Relaxed crystal structures

NbO2I2 (P-1), relaxed in r2SCAN+D4:
{"group": "P-1", "cell": {"a": 3.962, "b": 3.819, "c": 15.684, "alpha": 83.94, "beta": 90.16, "gamma": 90.66}, "sites": [["Nb", "2i", 0.0536, 0.2125, 0.0877], ["O", "2i", 0.0004, 0.7316, 0.0429], ["O", "2i", 0.5022, 0.212, 0.0958], ["I", "2i", 0.9916, 0.6531, 0.2333], ["I", "2i", 0.3823, 0.9098, 0.425]]}

NbO2Br2 (P-1), relaxed in r2SCAN+D4:
{"group": "P-1", "cell": {"a": 3.894, "b": 3.7, "c": 14.372, "alpha": 83.85, "beta": 90.4, "gamma": 90.48}, "sites": [["Nb", "2i", 0.0417, 0.2087, 0.0991], ["O", "2i", -0.0105, 0.7311, 0.0456], ["O", "2i", 0.5004, 0.2076, 0.11], ["Br", "2i", 0.9952, 0.6537, 0.243], ["Br", "2i", 0.3935, 0.9177, 0.4305]]}

NbO2Cl2 (P-1), relaxed in r2SCAN+D4:
{"group": "P-1", "cell": {"a": 3.862, "b": 3.634, "c": 13.451, "alpha": 83.13, "beta": 90.21, "gamma": 90.37}, "sites": [["Nb", "2i", 0.0258, 0.2019, 0.108], ["O", "2i", 0.9638, 0.7288, 0.0475], ["O", "2i", 0.4884, 0.1979, 0.1229], ["Cl", "2i", 0.9886, 0.6431, 0.2494], ["Cl", "2i", 0.4007, 0.9254, 0.4368]]}

NbS2F2 (P-1), relaxed in r2SCAN+D4:
{"group": "P-1", "cell": {"a": 5.321, "b": 5.851, "c": 6.852, "alpha": 82.61, "beta": 70.08, "gamma": 116.96}, "sites": [["Nb", "2i", 0.1379, 0.2748, -0.0001], ["S", "2i", 0.7692, 0.8611, 0.3348], ["S", "2i", 0.2035, 0.9218, 0.1835], ["F", "2i", 0.7902, 0.3528, 0.1763], ["F", "2i", 0.3631, 0.5003, 0.1763]]}

NbS2Cl2 (P-1), relaxed in r2SCAN+D4:
{"group": "P-1", "cell": {"a": 6.291, "b": 6.386, "c": 7.123, "alpha": 89.82, "beta": 67.66, "gamma": 119.51}, "sites": [["Nb", "2i", 0.1295, 0.2576, -0.0002], ["S", "2i", 0.8448, 0.9116, 0.3172], ["S", "2i", 0.2089, 0.9605, 0.1391], ["Cl", "2i", 0.7691, 0.3509, 0.2245], ["Cl", "2i", 0.3539, 0.5242, 0.2242]]}
